Relaxed surfaces of Rb3AsSe4 (Pnma)

Miller indices refer to the conventional cell with roughly a = 9.8 Å, b = 11.3 Å, c = 9.8 Å. A slab's termination, or an adsorbate's site, needn't be the most stable one. Unless it was free, the lattice is the bulk crystal's, which may come from another functional.

A (001) slab with H added as an adsorbate (4 As, 1 H, 12 Rb and 16 Se atoms, net moment 1 μB), relaxed in r2SCAN with the first 19 atoms held:
33
Lattice="9.7587 0 0 0 11.4459 0 0 0 26.0262" pbc="T T F"
Se 8.005 2.861 6.582
Rb 0.32 0.317 7.418
Rb 0.32 5.406 7.418
Rb 6.078 8.584 8.46
Se 9.667 8.584 8.581
Se 3.232 6.668 8.834
Se 3.232 10.501 8.834
As 7.7 2.861 8.868
Se 6.582 0.93 9.531
Se 6.582 4.793 9.531
As 2.08 8.584 9.476
Se 0.053 2.861 9.958
Rb 3.709 2.861 10.094
Rb 9.287 6.182 11.346
Rb 9.287 10.987 11.346
Se 6.82 8.584 11.733
Se 1.94 8.584 11.793
Rb 4.408 6.182 12.18
Rb 4.408 10.987 12.18
Rb 8.586 2.86 13.434
Se 4.989 2.863 13.56
Se 1.705 0.907 14.053
Se 1.7 4.818 14.053
As 6.922 8.583 14.051
As 2.859 2.863 14.656
Se 8.057 6.663 14.704
Se 8.054 10.504 14.707
Se 4.731 8.582 14.901
Rb 1.146 8.583 15.049
Rb 5.088 0.274 16.082
Rb 5.095 5.447 16.086
Se 3.546 2.858 17.617
H 2.089 2.867 17.725

A (001) slab with H added as an adsorbate (4 As, 1 H, 12 Rb and 16 Se atoms, net moment 1 μB), relaxed in r2SCAN with the first 19 atoms held:
33
Lattice="9.7587 0 0 0 11.4459 0 0 0 26.0262" pbc="T T F"
Se 8.005 2.861 6.582
Rb 0.32 0.317 7.418
Rb 0.32 5.406 7.418
Rb 6.078 8.584 8.46
Se 9.667 8.584 8.581
Se 3.232 6.668 8.834
Se 3.232 10.501 8.834
As 7.7 2.861 8.868
Se 6.582 0.93 9.531
Se 6.582 4.793 9.531
As 2.08 8.584 9.476
Se 0.053 2.861 9.958
Rb 3.709 2.861 10.094
Rb 9.287 6.182 11.346
Rb 9.287 10.987 11.346
Se 6.82 8.584 11.733
Se 1.94 8.584 11.793
Rb 4.408 6.182 12.18
Rb 4.408 10.987 12.18
Rb 8.562 2.933 13.432
Se 4.948 2.891 13.566
Se 1.688 4.95 14.048
As 6.882 8.551 14.057
Se 1.524 0.498 14.151
As 2.846 3.013 14.735
Se 8.016 6.61 14.668
Se 8.039 10.442 14.732
Se 4.692 8.578 14.901
Rb 1.123 8.412 15.056
H 1.003 0.76 15.496
Rb 5.094 0.323 16.089
Rb 5.182 5.478 16.173
Se 3.162 2.97 17.038

A (001) slab (4 As, 12 Rb and 16 Se atoms), relaxed in r2SCAN with the first 19 atoms held:
32
Lattice="9.7587 0 0 0 11.4459 0 0 0 26.0262" pbc="T T F"
Se 8.005 2.861 6.582
Rb 0.32 0.317 7.418
Rb 0.32 5.406 7.418
Rb 6.078 8.584 8.46
Se 9.667 8.584 8.581
Se 3.232 6.668 8.834
Se 3.232 10.501 8.834
As 7.7 2.861 8.868
Se 6.582 0.93 9.531
Se 6.582 4.793 9.531
As 2.08 8.584 9.476
Se 0.053 2.861 9.958
Rb 3.709 2.861 10.094
Rb 9.287 6.182 11.346
Rb 9.287 10.987 11.346
Se 6.82 8.584 11.733
Se 1.94 8.584 11.793
Rb 4.408 6.182 12.18
Rb 4.408 10.987 12.18
Rb 8.584 2.861 13.408
Se 4.931 2.861 13.568
Se 1.701 0.928 13.996
Se 1.7 4.795 13.996
As 6.965 8.585 14.049
As 2.818 2.862 14.658
Se 8.118 6.667 14.69
Se 8.117 10.502 14.69
Se 4.792 8.585 14.944
Rb 1.206 8.585 15.062
Rb 5.195 0.318 16.105
Rb 5.195 5.405 16.105
Se 3.124 2.862 16.944
